Relaxed structures: Pm-3m TiRe(110) on Pm-3m NbRh3(110)

3 cells of TiRe(110) on 2 of NbRh3(110), with [1-11] along [1-10]; the film is strained by +1.8% and +1.8% in the plane and −1.7% along its normal. The learned potential PET-MAD placed the film on the substrate, for up to three pairs of terminations. DFT then relaxed up to 6 Å on each side of the interface, with the rest of the substrate held and the rest of the film rigid, and the same atoms of each slab alone.

The interface (10 Nb, 18 Re, 30 Rh and 18 Ti atoms), relaxed in r2SCAN+rVV10:
76
Lattice="0 5.4584 0 -7.7194 0 0 0 0 38.4" pbc="T T F"
Rh -3.861 5.45 6.797
Rh -0.002 5.45 6.797
Nb -3.86 2.726 6.878
Nb 0 2.726 6.878
Rh -5.789 1.375 7.976
Rh -1.93 1.375 7.976
Rh -5.791 4.073 7.975
Rh -1.931 4.073 7.975
Nb -3.861 0 9.404
Nb -0.001 0 9.404
Rh -3.86 2.725 9.395
Rh -0.001 2.725 9.395
Rh -5.79 1.361 10.769
Rh -1.93 1.361 10.769
Rh -5.789 4.092 10.77
Rh -1.93 4.092 10.77
Rh -3.86 0 12.134
Rh 0 0 12.134
Nb -3.86 2.729 12.134
Nb 0 2.729 12.134
Rh -5.79 1.365 13.499
Rh -1.93 1.365 13.499
Rh -5.79 4.094 13.499
Rh -1.93 4.094 13.499
Nb -3.861 0.002 14.909
Rh -3.861 2.731 14.866
Rh 0 2.73 14.851
Nb -0.008 5.456 14.881
Rh -5.793 1.356 16.182
Rh -1.938 1.379 16.195
Rh -5.778 4.08 16.198
Rh -1.936 4.099 16.189
Rh -7.718 5.429 17.531
Rh -3.876 0.015 17.601
Nb -7.708 2.738 17.663
Nb -3.899 2.73 17.664
Rh -1.868 1.235 18.852
Rh -5.848 1.482 18.886
Rh -1.911 3.981 18.872
Rh -5.796 4.27 18.906
Re -0.558 2.479 20.785
Ti -0.505 5.223 20.768
Ti -3.187 1.59 20.894
Re -3.296 4.339 20.863
Ti -5.76 3.142 21.031
Re -5.634 0.41 21.077
Re -1.857 0.608 22.96
Ti -1.857 3.354 23
Re -7.042 4.245 23.018
Ti -7.051 1.5 23.096
Re -4.419 2.377 23.069
Ti -4.411 5.11 23.157
Re -5.739 0.592 25.222
Ti -3.141 1.5 25.199
Re -0.596 2.423 25.191
Ti -5.746 3.318 25.221
Re -3.143 4.214 25.206
Ti -0.595 5.144 25.19
Re -1.875 0.587 27.343
Re -4.448 2.406 27.343
Re -7.021 4.226 27.343
Ti -7.023 1.498 27.352
Ti -1.877 3.317 27.352
Ti -4.45 5.137 27.352
Re -5.734 0.587 29.53
Ti -3.163 1.497 29.472
Re -0.587 2.407 29.53
Ti -5.736 3.317 29.472
Re -3.16 4.226 29.53
Ti -0.59 5.136 29.472
Re -1.873 0.585 31.546
Re -4.447 2.405 31.546
Re -7.02 4.224 31.546
Ti -7.018 1.499 31.615
Ti -1.872 3.318 31.615
Ti -4.445 5.137 31.615

The strained slab of Pm-3m TiRe(110) alone (18 Re and 18 Ti atoms), relaxed in r2SCAN+rVV10:
36
Lattice="0 5.4584 0 -7.7194 0 0 0 0 24" pbc="T T F"
Re -5.752 0.597 6.666
Ti -3.164 1.521 6.689
Re -0.593 2.412 6.666
Ti -5.757 3.324 6.688
Re -3.183 4.251 6.666
Ti -0.606 5.141 6.681
Re -1.888 0.601 8.765
Ti -7.036 1.506 8.781
Re -4.462 2.421 8.766
Ti -1.889 3.333 8.783
Re -7.036 4.238 8.764
Ti -4.461 5.15 8.777
Re -5.749 0.601 10.931
Ti -3.175 1.511 10.939
Re -0.602 2.42 10.929
Ti -5.748 3.33 10.938
Re -3.175 4.24 10.93
Ti -0.602 5.149 10.94
Re -1.888 0.601 13.075
Ti -7.036 1.512 13.083
Re -4.461 2.42 13.075
Ti -1.89 3.331 13.083
Re -7.035 4.24 13.075
Ti -4.463 5.151 13.083
Ti -3.176 1.511 15.204
Ti -5.749 3.331 15.204
Ti -0.603 5.15 15.204
Re -5.747 0.601 15.262
Re -0.6 2.421 15.262
Re -3.174 4.24 15.262
Re -1.886 0.599 17.277
Ti -7.031 1.512 17.347
Re -4.46 2.419 17.277
Ti -1.885 3.332 17.347
Re -7.033 4.238 17.277
Ti -4.458 5.151 17.347

The interface (10 Nb, 18 Re, 30 Rh and 18 Ti atoms), relaxed in r2SCAN+rVV10:
76
Lattice="0 5.4584 0 -7.7194 0 0 0 0 40.32" pbc="T T F"
Rh -5.784 4.482 7.437
Rh -1.924 4.482 7.437
Nb -3.86 0.073 8.666
Nb 0 0.073 8.666
Rh -3.86 2.753 8.677
Rh 0 2.753 8.677
Rh -5.79 1.392 9.985
Rh -1.931 1.392 9.985
Rh -5.788 4.101 9.997
Rh -1.929 4.101 9.997
Rh -3.86 0.003 11.347
Rh 0 0.003 11.347
Nb -3.861 2.731 11.316
Nb -0.001 2.731 11.316
Rh -5.789 1.357 12.712
Rh -1.93 1.357 12.712
Rh -5.79 4.09 12.705
Rh -1.93 4.09 12.705
Nb -3.86 0 14.056
Nb 0 0 14.056
Rh -3.86 2.729 14.056
Rh 0 2.729 14.056
Rh -5.79 1.383 15.401
Rh -1.943 1.363 15.41
Rh -5.785 4.109 15.391
Rh -1.935 4.1 15.427
Rh -3.878 0.006 16.812
Rh -0.011 0.018 16.768
Nb -7.688 2.738 16.791
Nb -3.896 2.749 16.79
Rh -5.822 3.912 18.048
Rh -5.798 1.171 18.054
Rh -1.931 1.554 18.112
Rh -1.934 4.233 18.099
Nb -0.285 0.295 19.611
Nb -3.375 0.268 19.835
Rh -0.363 3.109 19.9
Rh -3.076 3.011 20.097
Rh -5.605 2.175 20.27
Rh -5.718 4.814 20.39
Re -1.691 4.845 21.924
Ti -1.705 2.057 22.074
Re -4.273 1.176 22.217
Ti -6.872 0.393 22.323
Re -6.889 3.082 22.255
Ti -4.254 3.902 22.287
Ti -2.96 0.288 24.348
Re -0.438 1.227 24.327
Re -2.971 3.002 24.313
Re -5.575 4.836 24.348
Ti -5.559 2.11 24.405
Ti -0.458 3.938 24.352
Ti -6.858 0.292 26.507
Re -4.275 1.188 26.506
Ti -1.71 2.111 26.489
Re -6.862 3.03 26.512
Ti -4.279 3.929 26.507
Re -1.711 4.842 26.492
Ti -2.997 0.288 28.649
Re -0.423 1.197 28.641
Ti -5.571 2.108 28.649
Re -2.996 3.016 28.641
Ti -0.424 3.927 28.649
Re -5.569 4.836 28.641
Ti -6.857 0.288 30.77
Re -4.281 1.197 30.828
Ti -1.711 2.107 30.77
Re -6.854 3.016 30.828
Ti -4.284 3.927 30.77
Re -1.708 4.836 30.828
Re -0.421 1.195 32.844
Re -2.994 3.015 32.844
Re -5.567 4.834 32.844
Ti -2.993 0.289 32.913
Ti -5.566 2.108 32.913
Ti -0.419 3.928 32.913

The interface (10 Nb, 18 Re, 30 Rh and 18 Ti atoms), relaxed in r2SCAN+rVV10:
76
Lattice="0 5.4584 0 -7.7194 0 0 0 0 38.4" pbc="T T F"
Rh -5.788 1.336 6.755
Rh -1.929 1.336 6.755
Rh -5.787 4.115 6.756
Rh -1.927 4.115 6.756
Nb -3.859 0.002 7.94
Nb 0 0.002 7.94
Rh -3.859 2.73 8.046
Rh 0.001 2.73 8.046
Rh -5.789 1.363 9.37
Rh -1.929 1.363 9.37
Rh -5.79 4.095 9.371
Rh -1.93 4.095 9.371
Rh -3.859 0 10.732
Rh 0 0 10.732
Nb -3.86 2.732 10.697
Nb 0 2.732 10.697
Rh -5.79 1.365 12.069
Rh -1.93 1.365 12.069
Rh -5.79 4.094 12.069
Rh -1.93 4.094 12.069
Nb -3.86 0 13.434
Nb 0 0 13.434
Rh -3.86 2.729 13.434
Rh 0 2.729 13.434
Rh -5.791 1.367 14.805
Rh -1.924 1.369 14.801
Rh -5.79 4.095 14.808
Rh -1.926 4.097 14.796
Rh -3.862 0.023 16.112
Nb -7.703 2.704 16.115
Rh 0 5.447 16.146
Nb -3.881 2.749 16.187
Rh -5.812 1.368 17.587
Rh -1.891 1.38 17.574
Rh -5.8 4.08 17.585
Rh -1.944 4.077 17.552
Nb -3.805 5.385 18.653
Nb -0.052 0.097 18.821
Rh -3.827 2.649 18.876
Rh -0.019 2.828 18.907
Re -2.22 1.249 20.679
Re -5.167 3.541 20.756
Ti -2.272 4.056 20.824
Ti -4.919 0.681 20.992
Ti -7.521 2.09 21.127
Re -7.358 4.829 21.135
Ti -3.616 2.3 23.018
Re -3.631 5.001 22.974
Ti -1.111 0.418 23.14
Re -6.181 1.355 23.119
Re -1.107 3.16 23.066
Ti -6.178 4.085 23.211
Ti -4.899 0.445 25.234
Re -2.369 1.35 25.223
Re -4.905 3.161 25.241
Ti -2.367 4.075 25.233
Ti -7.513 2.26 25.262
Re -7.508 4.99 25.26
Ti -1.071 0.437 27.392
Re -6.216 1.346 27.384
Ti -3.644 2.257 27.392
Re -1.07 3.165 27.384
Ti -6.218 4.076 27.392
Re -3.643 4.985 27.384
Ti -4.931 0.437 29.512
Ti -7.504 2.256 29.512
Ti -2.358 4.076 29.512
Re -2.355 1.346 29.57
Re -4.928 3.166 29.57
Re -7.501 4.985 29.57
Re -6.214 1.344 31.586
Re -1.068 3.164 31.586
Re -3.641 4.983 31.586
Ti -1.066 0.438 31.655
Ti -3.639 2.257 31.655
Ti -6.213 4.077 31.655
